Relaxed surfaces of K2Hf2Se5 (Cmc21)

Miller indices refer to the conventional cell with roughly a = 4.0 Å, b = 17.2 Å, c = 14.3 Å. A slab's termination, or an adsorbate's site, needn't be the most stable one. Unless it was free, the lattice is the bulk crystal's, which may come from another functional.

A (021) slab (8 Hf, 8 K and 20 Se atoms), relaxed in r2SCAN with the first 17 atoms held:
36
Lattice="4.041 0 0 2.0205 17.5108 0 0 0 31.533" pbc="T T F"
Se 4.041 1.237 12.676
Se 2.021 13.66 12.828
Se 4.041 4.995 12.993
K 4.041 10.888 13.882
Se 2.021 8.197 14.138
K 2.021 2.616 14.763
Hf 4.041 6.652 14.967
Se 4.041 15.849 15.163
Hf 2.021 14.236 15.439
Se 2.021 11.907 16.168
Se 2.021 5.402 16.37
Se 4.041 0.954 16.895
Se 4.041 8.252 17.275
Hf 4.041 16.935 17.753
Se 2.021 15.08 18.053
Hf 2.021 7.153 18.487
K 4.041 11.225 18.547
Se 2.021 11.607 7.675
Se 4.041 7.862 8.401
Hf 4.041 10.246 8.484
Se 4.041 14.274 9.468
Se 2.021 3.456 9.739
Hf 2.021 12.902 10.374
K 2.02 6.987 10.811
Se 4.041 10.953 10.894
Hf 4.041 3.182 11.253
K 4.041 16.307 11.961
K 4.041 2.597 19.645
Se 2.021 5.339 20.149
Se 2.021 0.056 20.177
Se 2.021 9.134 20.29
K 2.02 15.218 21.184
Se 4.041 12.452 21.623
K 4.041 7.026 22.031
Hf 2.021 10.721 22.266
Se 4.041 9.73 23.698

A (021) slab (8 Hf, 8 K and 20 Se atoms), relaxed in r2SCAN with the first 14 atoms held:
36
Lattice="4.041 0 0 2.0205 17.5108 0 0 0 29.8012" pbc="T T F"
K 2.021 14.938 12.151
Se 4.041 12.247 12.407
K 4.041 6.666 13.032
Hf 2.021 10.702 13.235
Se 4.041 2.388 13.432
Hf 2.021 0.775 13.707
Se 4.041 15.957 14.436
Se 4.041 9.451 14.638
Se 2.021 5.003 15.163
Se 2.021 12.301 15.543
Hf 4.041 3.474 16.021
Se 2.021 1.619 16.321
Hf 4.041 11.202 16.755
K 2.021 15.275 16.815
Se 4.041 0.265 7.737
Se 4.041 7.799 7.91
Hf 4.041 16.48 8.835
Se 2.021 14.574 8.979
K 4.041 11.832 9.251
Hf 2.021 7.383 9.408
K 4.041 2.676 10.021
Se 2.02 5.266 10.582
Se 2.021 0.1 11.1
Se 2.02 9.149 11.203
K 2.021 6.916 17.782
Se 4.041 4.228 18.44
Se 4.041 9.354 18.362
Se 4.041 13.096 18.546
Se 2.02 16.334 19.903
K 2.02 1.53 20.035
K 2.021 10.747 20.459
Hf 4.041 14.613 20.572
Hf 4.041 5.045 20.873
Se 2.021 6.586 21.203
Se 2.02 13.583 21.954
Se 4.041 3.057 22.163
